Relaxed point defects in Cu4GeP8 (I41/a)

Each is one defect in a periodic cell, named by the atoms that it adds and removes. Nearby atoms may have rearranged, and its site needn't be the most stable one. Unless it was free, the lattice is the bulk crystal's, which may come from another functional.

One Ge vacancy (Cu24Ge5P48, charge +2), relaxed in r2SCAN+rVV10:
77
Lattice="6.108 -6.108 -8.5457 -6.108 -6.108 -8.5457 6.108 6.108 -8.5457" pbc="T T T"
Cu 6.25 -5.515 -21.63
P 3.325 -7.271 -20.8
P 4.64 -4.159 -20.599
Cu 2.509 -2.93 -20.232
Cu 2.461 -9.017 -19.651
P 4.217 -5.871 -19.326
Ge 6.107 -3.054 -19.172
P 1.191 -8.301 -17.868
P 2.693 -5.066 -17.908
P 9.522 -1.047 -17.91
P 7.239 -4.478 -17.731
P 4.974 -1.627 -17.733
Cu 3.533 -3.248 -16.806
Cu 8.679 -2.86 -16.803
P 1.735 -6.584 -16.586
P 1.419 -1.932 -16.371
Cu 6.237 -5.574 -15.995
Cu 5.975 -0.529 -15.998
Cu 0.121 -5.642 -15.312
Cu -0.113 -0.466 -15.315
P 3.279 -7.332 -15.118
P 8.941 1.224 -15.118
P 4.64 -4.181 -15.008
P 7.573 -1.923 -15.007
P 1.024 -10.51 -14.856
P -1.022 -7.81 -14.853
P 4.204 0.3 -14.831
Cu 2.497 -2.92 -14.58
Cu 2.495 -9.061 -13.888
P 4.214 -5.864 -13.694
P 8.006 -0.24 -13.692
P 1.116 -4.495 -13.588
Ge 6.105 -3.05 -13.601
P -1.115 -1.612 -13.591
P 4.668 1.949 -13.487
P 3.317 -1.16 -13.443
Cu -0.148 -6.693 -13.082
Cu 6.239 0.539 -12.498
P 2.784 -4.946 -12.253
P 7.207 -4.501 -12.155
P 5.003 -1.6 -12.155
P 1.462 -8.057 -12.057
Ge 0 -3.052 -12.139
P -1.911 -5.842 -11.969
P 1.903 -0.257 -11.968
Cu 3.6 2.928 -11.687
Cu 3.642 -3.198 -11.103
P 1.894 -6.346 -10.782
P -1.462 -4.15 -10.68
P 1.465 -1.954 -10.68
P 7.21 1.607 -10.725
P 5.006 4.498 -10.726
P -2.79 -7.274 -10.513
P 2.79 1.169 -10.509
Cu 6.259 -5.511 -10.325
Cu 5.956 -0.6 -10.322
Cu 0.126 -5.51 -9.635
Cu -0.124 -0.596 -9.634
P 4.906 -3.927 -9.326
Ge 6.108 3.054 -9.276
P -4.252 -6.346 -9.104
P 4.25 0.239 -9.1
Cu -2.594 -3.198 -8.884
Cu 2.596 -2.908 -8.881
P 4.376 -5.638 -8.04
P 1.143 -4.463 -7.861
P -1.14 -1.647 -7.861
P 4.694 1.933 -7.821
P -3.42 -4.875 -7.63
P 3.418 -1.23 -7.627
Ge -0.001 -3.056 -6.39
P 1.898 -0.299 -6.287
Cu 3.61 2.921 -6.035
Cu 3.615 -3.154 -5.344
P 1.443 -1.952 -4.944
P 2.784 1.165 -4.898
Cu -0.13 -0.542 -3.957

One Ge vacancy (Cu24Ge5P48, charge -2, atomic moments summing to 1.2 μB), relaxed in r2SCAN+rVV10:
77
Lattice="6.108 -6.108 -8.5457 -6.108 -6.108 -8.5457 6.108 6.108 -8.5457" pbc="T T T"
Cu 6.306 -5.47 -21.696
P 3.336 -7.291 -20.796
P 4.669 -4.163 -20.648
Cu 2.517 -2.917 -20.261
Cu 2.483 -8.998 -19.598
P 4.226 -5.854 -19.351
Ge 6.107 -3.053 -19.205
P 2.753 -4.997 -17.916
P 9.465 -1.112 -17.915
P 1.271 -8.232 -17.802
P 7.238 -4.479 -17.757
P 4.977 -1.625 -17.759
Cu 3.575 -3.216 -16.77
Cu 8.638 -2.889 -16.77
P 1.783 -6.511 -16.597
P 1.427 -1.919 -16.367
Cu 6.246 -5.574 -16.005
Cu 5.966 -0.531 -16.003
Cu 0.121 -5.629 -15.331
Cu -0.119 -0.478 -15.33
P 3.281 -7.302 -15.108
P 8.937 1.193 -15.109
P 0.974 -10.437 -14.984
P -0.977 -7.88 -14.982
P 4.665 -4.178 -14.982
P 7.549 -1.929 -14.982
P 4.195 0.282 -14.832
Cu 2.493 -2.915 -14.577
Cu 2.469 -9.05 -13.902
P 4.212 -5.855 -13.674
P 8.007 -0.252 -13.674
P 1.11 -4.501 -13.585
P -1.111 -1.609 -13.587
Ge 6.107 -3.052 -13.55
P 4.673 1.931 -13.498
P 3.32 -1.164 -13.408
Cu -0.198 -6.739 -13.15
Cu 6.249 0.539 -12.477
P 2.774 -4.925 -12.25
P 1.437 -8.051 -12.103
P 7.224 -4.486 -12.099
Ge 0 -3.054 -12.135
P 4.99 -1.619 -12.099
P -1.881 -5.847 -11.974
P 1.875 -0.26 -11.973
Cu 3.592 2.916 -11.715
Cu 3.622 -3.216 -11.052
P 1.887 -6.362 -10.805
P -1.451 -4.149 -10.679
P 1.452 -1.961 -10.68
P 7.235 1.625 -10.717
P 4.982 4.48 -10.718
P -2.793 -7.266 -10.529
P 2.79 1.16 -10.53
Cu 6.239 -5.491 -10.288
Cu 5.973 -0.614 -10.287
Cu 0.14 -5.507 -9.646
Cu -0.139 -0.604 -9.647
P 4.835 -3.984 -9.257
Ge 6.109 3.052 -9.261
P -4.238 -6.331 -9.105
P 4.231 0.224 -9.103
Cu -2.531 -3.19 -8.873
Cu 2.532 -2.919 -8.87
P 4.329 -5.704 -8.052
P 1.131 -4.483 -7.843
P -1.13 -1.627 -7.845
P 4.682 1.92 -7.82
P -3.416 -4.861 -7.63
P 3.412 -1.245 -7.628
Ge 0 -3.055 -6.391
P 1.906 -0.282 -6.286
Cu 3.614 2.914 -6.032
Cu 3.638 -3.164 -5.358
P 1.433 -1.932 -4.952
P 2.784 1.166 -4.863
Cu -0.141 -0.541 -3.932

One Ge vacancy (Cu24Ge5P48, charge -4), relaxed in r2SCAN+rVV10:
77
Lattice="6.108 -6.108 -8.5457 -6.108 -6.108 -8.5457 6.108 6.108 -8.5457" pbc="T T T"
Cu 6.325 -5.492 -21.742
P 3.334 -7.304 -20.791
P 4.688 -4.172 -20.684
Cu 2.536 -2.905 -20.299
Cu 2.45 -8.947 -19.556
P 4.232 -5.841 -19.363
Ge 6.105 -3.05 -19.232
P 2.786 -4.951 -17.929
P 9.432 -1.157 -17.928
P 7.229 -4.485 -17.777
P 4.984 -1.616 -17.777
P 1.29 -8.221 -17.714
Cu 3.588 -3.19 -16.761
Cu 8.627 -2.915 -16.761
P 1.8 -6.468 -16.627
P 1.432 -1.929 -16.378
Cu 6.243 -5.557 -15.999
Cu 5.97 -0.547 -15.996
Cu 0.136 -5.592 -15.356
Cu -0.134 -0.519 -15.354
P 3.272 -7.285 -15.115
P 8.945 1.178 -15.116
P 0.931 -10.451 -15.042
P -0.934 -7.867 -15.043
P 4.667 -4.168 -14.973
P 7.549 -1.938 -14.973
P 4.202 0.258 -14.833
Cu 2.48 -2.918 -14.569
Cu 2.433 -9.061 -13.944
P 4.209 -5.851 -13.671
P 8.013 -0.257 -13.67
P 1.097 -4.511 -13.562
P -1.095 -1.603 -13.563
Ge 6.106 -3.051 -13.528
P 4.685 1.911 -13.502
P 3.323 -1.173 -13.391
Cu -0.219 -6.717 -13.197
Cu 6.262 0.527 -12.465
P 2.778 -4.914 -12.246
P 1.418 -8.041 -12.137
P 7.233 -4.466 -12.067
Ge 0.003 -3.056 -12.104
P 4.981 -1.637 -12.067
P -1.86 -5.836 -11.969
P 1.854 -0.271 -11.969
Cu 3.57 2.905 -11.755
Cu 3.662 -3.272 -11.012
P 1.881 -6.372 -10.816
P -1.463 -4.141 -10.655
P 1.464 -1.967 -10.654
P 7.256 1.638 -10.729
P 4.961 4.469 -10.73
P -2.791 -7.26 -10.544
P 2.787 1.155 -10.545
Cu 6.222 -5.477 -10.27
Cu 5.99 -0.63 -10.267
Cu 0.137 -5.519 -9.64
Cu -0.137 -0.591 -9.641
Ge 6.108 3.054 -9.277
P 4.819 -3.995 -9.167
P -4.236 -6.326 -9.104
P 4.229 0.22 -9.104
Cu 2.559 -2.924 -8.851
Cu -2.557 -3.187 -8.849
P 4.311 -5.748 -8.08
P 1.137 -4.483 -7.844
P -1.137 -1.628 -7.845
P 4.676 1.929 -7.833
P -3.428 -4.863 -7.59
P 3.424 -1.244 -7.59
Ge -0.001 -3.056 -6.393
P 1.899 -0.258 -6.289
Cu 3.629 2.916 -6.024
Cu 3.669 -3.148 -5.399
P 1.423 -1.913 -4.959
P 2.78 1.173 -4.847
Cu -0.152 -0.53 -3.921

One Ge vacancy (Cu24Ge5P48, charge +1, atomic moments summing to 0.6 μB), relaxed in r2SCAN+rVV10:
77
Lattice="6.108 -6.108 -8.5457 -6.108 -6.108 -8.5457 6.108 6.108 -8.5457" pbc="T T T"
Cu 6.26 -5.519 -21.645
P 3.326 -7.285 -20.788
P 4.648 -4.162 -20.625
Cu 2.517 -2.939 -20.25
Cu 2.469 -9.021 -19.616
P 4.219 -5.864 -19.336
Ge 6.107 -3.052 -19.194
P 2.71 -5.037 -17.918
P 9.506 -1.076 -17.92
P 1.227 -8.265 -17.83
P 7.24 -4.469 -17.751
P 4.973 -1.635 -17.752
Cu 3.544 -3.239 -16.787
Cu 8.665 -2.865 -16.783
P 1.756 -6.548 -16.573
P 1.429 -1.942 -16.378
Cu 6.221 -5.56 -16.017
Cu 5.991 -0.543 -16.016
Cu 0.119 -5.615 -15.319
Cu -0.113 -0.49 -15.321
P 3.281 -7.32 -15.103
P 8.939 1.211 -15.102
P 4.644 -4.174 -14.993
P 7.566 -1.931 -14.991
P 1.094 -10.563 -14.892
P -1.097 -7.753 -14.889
P 4.235 0.273 -14.83
Cu 2.495 -2.918 -14.577
Cu 2.49 -9.057 -13.899
P 4.209 -5.853 -13.677
P 8.01 -0.252 -13.677
P 1.117 -4.492 -13.575
Ge 6.105 -3.052 -13.581
P -1.118 -1.616 -13.578
P 4.675 1.935 -13.493
P 3.324 -1.168 -13.429
Cu -0.154 -6.692 -13.1
Cu 6.242 0.535 -12.487
P 2.782 -4.931 -12.242
P 1.458 -8.053 -12.081
P 7.206 -4.5 -12.135
Ge 0.002 -3.052 -12.128
P 5.006 -1.604 -12.134
P -1.907 -5.843 -11.979
P 1.904 -0.26 -11.977
Cu 3.595 2.936 -11.705
Cu 3.632 -3.19 -11.072
P 1.893 -6.353 -10.79
P -1.448 -4.16 -10.679
P 1.454 -1.947 -10.679
P 7.215 1.611 -10.729
P 5.003 4.493 -10.73
P -2.788 -7.283 -10.535
P 2.787 1.179 -10.533
Cu 6.256 -5.504 -10.307
Cu 5.957 -0.606 -10.302
Cu 0.141 -5.507 -9.64
Cu -0.138 -0.601 -9.641
P 4.871 -3.959 -9.292
Ge 6.109 3.053 -9.28
P -4.239 -6.36 -9.118
P 4.236 0.255 -9.114
Cu -2.544 -3.212 -8.874
Cu 2.552 -2.897 -8.872
P 4.356 -5.671 -8.03
P 1.142 -4.472 -7.851
P -1.138 -1.638 -7.852
P 4.681 1.944 -7.828
P -3.364 -4.917 -7.658
P 3.361 -1.187 -7.657
Ge 0 -3.055 -6.388
P 1.864 -0.274 -6.284
Cu 3.611 2.918 -6.03
Cu 3.619 -3.157 -5.353
P 1.435 -1.937 -4.946
P 2.779 1.169 -4.884
Cu -0.135 -0.54 -3.946

One Ge vacancy (Cu24Ge5P48, charge -1, atomic moments summing to 1.8 μB), relaxed in r2SCAN+rVV10:
77
Lattice="6.108 -6.108 -8.5457 -6.108 -6.108 -8.5457 6.108 6.108 -8.5457" pbc="T T T"
Cu 6.279 -5.482 -21.695
P 3.326 -7.282 -20.787
P 4.664 -4.159 -20.645
Cu 2.516 -2.928 -20.267
Cu 2.484 -9.008 -19.605
P 4.226 -5.85 -19.347
Ge 6.107 -3.054 -19.203
P 2.758 -4.982 -17.919
P 9.46 -1.127 -17.92
P 1.313 -8.188 -17.792
P 7.236 -4.482 -17.759
P 4.98 -1.623 -17.762
Cu 3.578 -3.208 -16.765
Cu 8.635 -2.897 -16.765
P 1.807 -6.475 -16.57
P 10.413 0.368 -16.57
P 1.432 -1.929 -16.368
Cu 6.243 -5.572 -16.008
Cu 5.968 -0.534 -16.006
Cu 0.128 -5.601 -15.329
Cu -0.126 -0.506 -15.329
P 3.293 -7.301 -15.098
P 8.924 1.192 -15.099
P 1.012 -10.484 -14.981
P -1.022 -7.829 -14.972
P 4.667 -4.177 -14.981
P 7.547 -1.929 -14.982
P 4.204 0.278 -14.83
Cu 2.497 -2.916 -14.573
Cu 2.47 -9.057 -13.914
P 4.222 -5.853 -13.67
P 7.997 -0.254 -13.67
P 1.122 -4.493 -13.574
Ge 6.107 -3.052 -13.551
P -1.121 -1.616 -13.577
P 4.671 1.932 -13.498
P 3.323 -1.167 -13.41
Cu -0.171 -6.725 -13.147
Cu 6.243 0.538 -12.473
P 2.784 -4.934 -12.24
P 1.441 -8.057 -12.1
P 7.219 -4.492 -12.101
Ge 0 -3.054 -12.129
P 4.996 -1.613 -12.101
P -1.885 -5.852 -11.986
P 1.88 -0.253 -11.985
Cu 3.592 2.927 -11.721
Cu 3.624 -3.206 -11.056
P 1.886 -6.366 -10.801
P -1.441 -4.165 -10.682
P 1.444 -1.944 -10.683
P 7.231 1.622 -10.715
P 4.985 4.483 -10.717
P -2.789 -7.279 -10.536
P 2.786 1.173 -10.536
Cu 6.239 -5.494 -10.283
Cu 5.975 -0.612 -10.281
Cu 0.144 -5.513 -9.644
Cu -0.142 -0.599 -9.645
Ge 6.109 3.053 -9.262
P 4.798 -4.029 -9.244
P -4.237 -6.348 -9.118
P 4.232 0.24 -9.115
Cu -2.525 -3.193 -8.88
Cu 2.527 -2.916 -8.878
P 1.131 -4.477 -7.848
P -1.131 -1.634 -7.849
P 4.677 1.93 -7.821
P -3.389 -4.883 -7.661
P 3.382 -1.221 -7.66
Ge -0.001 -3.056 -6.391
P 1.896 -0.278 -6.284
Cu 3.61 2.916 -6.028
Cu 3.634 -3.159 -5.369
P 1.434 -1.934 -4.952
P 2.782 1.168 -4.866
Cu -0.134 -0.54 -3.927

One Ge vacancy (Cu24Ge5P48, charge -3, atomic moments summing to 0.6 μB), loosely relaxed in r2SCAN+rVV10:
77
Lattice="6.108 -6.108 -8.5457 -6.108 -6.108 -8.5457 6.108 6.108 -8.5457" pbc="T T T"
Cu 6.343 -5.425 -21.73
P 3.342 -7.298 -20.8
P 4.678 -4.164 -20.663
Cu 2.516 -2.91 -20.256
Cu 2.501 -8.996 -19.589
P 4.232 -5.849 -19.36
Ge 6.107 -3.05 -19.215
P 2.761 -4.999 -17.917
P 9.458 -1.11 -17.916
P 1.301 -8.247 -17.788
P 7.235 -4.478 -17.763
P 4.978 -1.624 -17.764
Cu 3.579 -3.216 -16.771
Cu 8.634 -2.888 -16.771
P 1.787 -6.517 -16.601
P 1.429 -1.916 -16.363
Cu 6.232 -5.567 -16.013
Cu 5.981 -0.538 -16.011
Cu 0.115 -5.652 -15.341
Cu -0.114 -0.457 -15.338
P 3.285 -7.302 -15.102
P 8.933 1.193 -15.104
P 0.974 -10.401 -15.04
P -0.976 -7.917 -15.039
P 4.665 -4.172 -14.973
P 7.55 -1.934 -14.973
P 4.217 0.267 -14.835
Cu 2.492 -2.921 -14.571
Cu 2.475 -9.061 -13.901
P 4.211 -5.854 -13.67
P 8.009 -0.254 -13.67
P 1.1 -4.521 -13.588
P -1.101 -1.592 -13.591
Ge 6.106 -3.051 -13.535
P 4.68 1.919 -13.494
P 3.323 -1.164 -13.405
Cu -0.235 -6.781 -13.185
Cu 6.254 0.526 -12.457
P 2.769 -4.918 -12.255
P 1.429 -8.048 -12.118
P 7.228 -4.485 -12.085
Ge 0.001 -3.055 -12.147
P 4.985 -1.619 -12.084
P -1.867 -5.852 -11.982
P 1.861 -0.254 -11.982
Cu 3.592 2.909 -11.711
Cu 3.605 -3.217 -11.042
P 1.882 -6.366 -10.814
P -1.452 -4.147 -10.688
P 1.453 -1.962 -10.688
P 7.238 1.626 -10.711
P 4.979 4.478 -10.712
P -2.791 -7.258 -10.532
P 2.787 1.152 -10.533
Cu 6.232 -5.474 -10.265
Cu 5.981 -0.63 -10.262
Cu 0.142 -5.501 -9.651
Cu -0.141 -0.611 -9.651
Ge 6.109 3.052 -9.253
P 4.807 -3.969 -9.242
P -4.23 -6.321 -9.093
P 4.223 0.213 -9.092
Cu -2.515 -3.196 -8.867
Cu 2.517 -2.914 -8.865
P 4.325 -5.698 -8.056
P 1.129 -4.484 -7.838
P -1.128 -1.627 -7.84
P 4.679 1.915 -7.816
P -3.399 -4.859 -7.606
P 3.396 -1.248 -7.603
Ge -0.001 -3.056 -6.385
P 1.884 -0.267 -6.29
Cu 3.615 2.919 -6.027
Cu 3.632 -3.153 -5.356
P 1.427 -1.921 -4.949
P 2.781 1.165 -4.861
Cu -0.145 -0.529 -3.912

One P vacancy (Cu24Ge6P47, charge +1), relaxed in r2SCAN+rVV10:
77
Lattice="6.108 -6.108 -8.5457 -6.108 -6.108 -8.5457 6.108 6.108 -8.5457" pbc="T T T"
Cu 6.235 -5.496 -21.704
P 3.339 -7.307 -20.842
P 4.631 -4.19 -20.615
Cu 2.516 -2.924 -20.237
Cu 2.417 -8.965 -19.634
P 4.188 -5.904 -19.343
Ge 6.095 -3.082 -19.196
P 2.535 -5.419 -17.899
P 9.487 -1.113 -17.922
P 1.702 -7.739 -17.837
P 7.251 -4.486 -17.762
P 4.921 -1.737 -17.722
Cu 3.502 -3.435 -16.824
Cu 8.657 -2.893 -16.78
P 10.408 0.363 -16.531
Ge 0.151 -8.936 -16.401
P 1.434 -1.951 -16.378
Cu 5.961 -0.555 -16.067
Cu 6.214 -5.58 -16.032
Cu -0.1 -0.508 -15.352
P 8.91 1.195 -15.086
P 1.132 -10.537 -14.963
P 3.239 -7.284 -15.019
Cu -0.317 -5.396 -15.021
P 4.641 -4.217 -14.978
P 7.535 -1.935 -15.023
P -1.119 -7.685 -14.915
P 4.237 0.275 -14.849
Cu 2.533 -2.926 -14.618
Cu 2.533 -9.087 -13.866
P 4.23 -5.892 -13.651
P 7.988 -0.277 -13.689
P 1.164 -4.467 -13.595
Ge 6.102 -3.069 -13.595
P -1.095 -1.616 -13.599
P 4.696 1.921 -13.5
P 3.317 -1.175 -13.443
Cu -0.119 -6.737 -13.06
Cu 6.229 0.502 -12.456
P 2.802 -4.948 -12.232
P 1.456 -8.077 -12.079
P 7.221 -4.467 -12.109
Ge 0.019 -3.055 -12.143
P 4.994 -1.634 -12.146
P 1.862 -0.273 -12.006
P -1.861 -5.832 -11.945
Cu 3.628 2.91 -11.688
Cu 3.612 -3.172 -11.071
P 1.896 -6.373 -10.804
P 7.251 1.611 -10.763
P -1.419 -4.138 -10.668
P 1.447 -1.953 -10.692
P 5.01 4.504 -10.729
P 2.773 1.151 -10.573
P -2.781 -7.283 -10.533
Cu 6.279 -5.478 -10.279
Cu 5.948 -0.666 -10.277
Cu 0.171 -5.493 -9.673
Cu -0.165 -0.644 -9.652
P 4.767 -4.032 -9.278
Ge 6.14 3.042 -9.309
P 4.226 0.237 -9.154
P -4.216 -6.367 -9.12
Cu -2.501 -3.115 -8.919
Cu 2.5 -2.915 -8.882
P 4.623 1.978 -7.915
P 1.119 -4.486 -7.846
P -1.164 -1.589 -7.779
P -3.3 -4.892 -7.724
P 3.31 -1.176 -7.7
Ge 0.004 -3.045 -6.392
P 1.867 -0.252 -6.277
Cu 3.651 2.892 -6.034
Cu 3.627 -3.164 -5.346
P 1.447 -1.937 -4.961
P 2.797 1.169 -4.854
Cu -0.076 -0.517 -3.904

One P vacancy (Cu24Ge6P47, charge -1), loosely relaxed in r2SCAN+rVV10:
77
Lattice="6.108 -6.108 -8.5457 -6.108 -6.108 -8.5457 6.108 6.108 -8.5457" pbc="T T T"
Cu 6.244 -5.49 -21.713
P 3.36 -7.316 -20.861
P 4.633 -4.194 -20.608
Cu 2.522 -2.94 -20.227
Cu 2.469 -8.995 -19.658
P 4.184 -5.92 -19.349
Ge 6.102 -3.088 -19.186
P 1.632 -7.747 -17.942
P 2.516 -5.473 -17.904
P 9.5 -1.12 -17.919
P 7.245 -4.494 -17.743
P 4.924 -1.751 -17.712
Cu 3.503 -3.454 -16.811
Cu 8.666 -2.898 -16.776
P 10.415 0.374 -16.539
Ge 0.179 -8.924 -16.414
P 1.444 -1.971 -16.369
Cu 5.957 -0.563 -16.065
Cu 6.207 -5.59 -16.021
Cu -0.096 -0.508 -15.363
P 3.143 -7.124 -15.071
P 8.916 1.202 -15.093
P 1.14 -10.505 -14.956
Cu -0.326 -5.404 -14.991
P 7.547 -1.941 -15.02
P -1.114 -7.684 -14.924
P 4.636 -4.223 -14.945
P 4.237 0.295 -14.853
Cu 2.551 -2.941 -14.606
Cu 2.553 -8.985 -13.912
P 8.005 -0.275 -13.696
P 4.259 -5.922 -13.619
P 1.174 -4.481 -13.584
Ge 6.11 -3.073 -13.589
P -1.072 -1.623 -13.613
P 3.31 -1.165 -13.453
P 4.675 1.936 -13.504
Cu -0.113 -6.76 -13.041
Cu 6.248 0.538 -12.508
P 2.82 -4.955 -12.23
P 4.987 -1.617 -12.163
P 1.476 -8.1 -12.069
P 7.235 -4.479 -12.098
Ge 0.033 -3.061 -12.144
P 1.869 -0.256 -12.004
P -1.852 -5.843 -11.925
Cu 3.617 2.913 -11.704
Cu 3.614 -3.165 -11.073
P 1.9 -6.38 -10.8
P 7.24 1.589 -10.767
P -1.418 -4.128 -10.659
P 1.442 -1.938 -10.691
P 5.024 4.479 -10.717
P 2.773 1.163 -10.554
P -2.777 -7.297 -10.521
Cu 6.287 -5.502 -10.284
Cu 5.902 -0.62 -10.344
Cu 0.182 -5.479 -9.666
Cu -0.191 -0.668 -9.627
P 4.781 -4.029 -9.286
Ge 6.148 3.02 -9.298
P 4.214 0.228 -9.155
P -4.22 -6.379 -9.105
Cu -2.532 -3.075 -8.903
Cu 2.493 -2.913 -8.886
P 4.628 1.959 -7.905
P 1.111 -4.474 -7.836
P -3.315 -4.877 -7.724
P -1.215 -1.554 -7.743
P 3.301 -1.176 -7.695
Ge -0.029 -3.023 -6.395
P 1.858 -0.262 -6.263
Cu 3.649 2.88 -6.027
Cu 3.629 -3.163 -5.341
P 1.461 -1.959 -4.956
P 2.809 1.152 -4.845
Cu -0.079 -0.556 -3.903

One P vacancy (Cu24Ge6P47, charge -3), loosely relaxed in r2SCAN+rVV10:
77
Lattice="6.108 -6.108 -8.5457 -6.108 -6.108 -8.5457 6.108 6.108 -8.5457" pbc="T T T"
Cu 6.462 -5.208 -21.731
P 3.382 -7.31 -20.81
P 4.688 -4.164 -20.693
Cu 2.506 -2.945 -20.304
Cu 2.521 -9.041 -19.624
P 4.282 -5.852 -19.38
Ge 6.102 -3.024 -19.26
P 2.831 -4.946 -17.938
P 9.459 -1.172 -17.944
P 1.414 -8.099 -17.829
P 7.227 -4.495 -17.84
P 4.978 -1.587 -17.839
Cu 3.583 -3.134 -16.776
Cu 8.583 -2.908 -16.782
P 1.906 -6.422 -16.546
P 1.602 -1.72 -16.457
P 10.416 0.237 -16.505
Ge 0.032 -9.248 -16.319
Cu 6.334 -5.381 -15.975
Cu 5.876 -0.598 -15.937
Cu 0.186 -5.548 -15.359
Cu -0.004 -0.477 -15.249
P 1.31 -10.688 -15.13
P 3.331 -7.352 -15.114
P 8.922 1.145 -15.112
P -1.101 -7.726 -14.962
P 4.665 -4.137 -14.998
P 7.541 -1.947 -14.976
P 4.04 0.265 -14.864
Cu 2.472 -2.848 -14.589
Cu 2.508 -9.115 -13.963
P 4.266 -5.867 -13.735
P 8.021 -0.283 -13.664
P 1.153 -4.483 -13.581
P -1.106 -1.695 -13.628
Ge 6.111 -3.049 -13.52
P 4.727 1.841 -13.501
P 3.412 -1.157 -13.402
Cu -0.092 -6.688 -13.185
Cu 6.326 0.561 -12.469
P 2.816 -4.966 -12.272
P 1.482 -8.076 -12.151
P 7.229 -4.512 -12.109
Ge 0.005 -3.075 -12.119
P -1.858 -5.895 -12.027
P 5.001 -1.675 -12.01
P 1.916 -0.259 -12.011
Cu 3.656 2.918 -11.786
Cu 3.609 -3.244 -11.06
P 1.887 -6.38 -10.835
P -1.458 -4.219 -10.698
P 1.437 -1.934 -10.682
P 7.255 1.616 -10.677
P 5.015 4.486 -10.725
P -2.856 -7.265 -10.585
P 2.816 1.178 -10.579
Cu 6.285 -5.57 -10.307
Cu 5.996 -0.554 -10.295
Cu 0.12 -5.596 -9.621
Cu -0.15 -0.614 -9.538
P 4.69 -4.184 -9.272
Ge 6.229 3.16 -9.241
P -4.019 -6.016 -9.144
P 4.272 0.312 -9.133
Cu -2.705 -3.564 -8.876
Cu 2.523 -2.92 -8.884
P -1.234 -1.88 -7.958
P 1.145 -4.514 -7.878
P 4.751 1.988 -7.824
P 3.355 -1.154 -7.731
Ge -0.023 -3.126 -6.42
P 1.875 -0.285 -6.306
Cu 3.593 2.888 -6.063
Cu 3.602 -3.185 -5.401
P 1.425 -1.97 -5.011
P 2.787 1.15 -4.882
Cu -0.127 -0.565 -3.969

One P vacancy (Cu24Ge6P47, charge -2, atomic moments summing to 0.6 μB), loosely relaxed in r2SCAN+rVV10:
77
Lattice="6.108 -6.108 -8.5457 -6.108 -6.108 -8.5457 6.108 6.108 -8.5457" pbc="T T T"
P 7.456 -4.638 -23.505
Cu 6.328 -5.452 -21.704
P 3.344 -7.314 -20.844
P 4.691 -4.187 -20.68
Cu 2.537 -2.979 -20.321
Cu 2.427 -9.049 -19.705
P 4.237 -5.871 -19.384
Ge 6.112 -3.059 -19.226
P 2.813 -4.935 -17.945
P 9.469 -1.185 -17.946
P 1.476 -8.084 -17.803
P 7.246 -4.495 -17.78
P 4.963 -1.606 -17.837
Cu 3.59 -3.161 -16.759
Cu 8.631 -2.916 -16.748
P 1.889 -6.376 -16.522
P 1.547 -1.817 -16.484
P 10.403 0.245 -16.522
Ge 0.139 -9.308 -16.32
Cu 6.257 -5.59 -16.017
Cu 5.772 -0.54 -15.95
Cu 0.157 -5.539 -15.341
Cu -0.006 -0.506 -15.337
P 3.316 -7.296 -15.076
P 8.909 1.151 -15.126
P -1.037 -7.773 -14.954
P 4.676 -4.181 -15.01
P 7.477 -1.916 -15.035
P 3.92 0.376 -14.855
Cu 2.442 -2.858 -14.6
Cu 2.493 -9.044 -13.941
P 4.237 -5.846 -13.679
P 7.994 -0.285 -13.699
P 1.144 -4.485 -13.564
Ge 6.101 -3.06 -13.564
P -1.075 -1.64 -13.592
P 4.711 1.88 -13.479
P 3.35 -1.149 -13.415
Cu -0.113 -6.68 -13.162
Cu 6.287 0.525 -12.49
P 2.803 -4.941 -12.24
P 1.464 -8.069 -12.12
P 7.2 -4.534 -12.136
Ge 0.01 -3.083 -12.105
P 5.001 -1.641 -12.08
P -1.878 -5.876 -11.996
P 1.891 -0.292 -11.969
Cu 3.623 2.906 -11.76
Cu 3.646 -3.214 -11.057
P 1.891 -6.383 -10.81
P -1.41 -4.215 -10.656
P 1.459 -1.976 -10.662
P 7.249 1.598 -10.709
P 5.008 4.472 -10.737
P -2.852 -7.305 -10.601
P 2.799 1.158 -10.561
Cu 6.295 -5.59 -10.303
Cu 6.018 -0.592 -10.303
Cu -0.141 -0.613 -9.665
Cu 0.128 -5.616 -9.616
P 4.734 -4.179 -9.272
Ge 6.183 3.1 -9.275
P -4.052 -6.165 -9.156
Cu -2.368 -2.806 -9.181
P 4.272 0.263 -9.14
Cu 2.549 -2.95 -8.873
P 1.12 -4.502 -7.879
P -1.078 -1.592 -7.799
P 4.717 1.96 -7.85
P 3.398 -1.207 -7.713
Ge -0.002 -3.105 -6.39
P 1.915 -0.304 -6.307
Cu 3.657 2.883 -6.032
Cu 3.648 -3.214 -5.407
P 1.451 -1.97 -4.987
P 2.791 1.155 -4.879
Cu -0.128 -0.575 -3.972
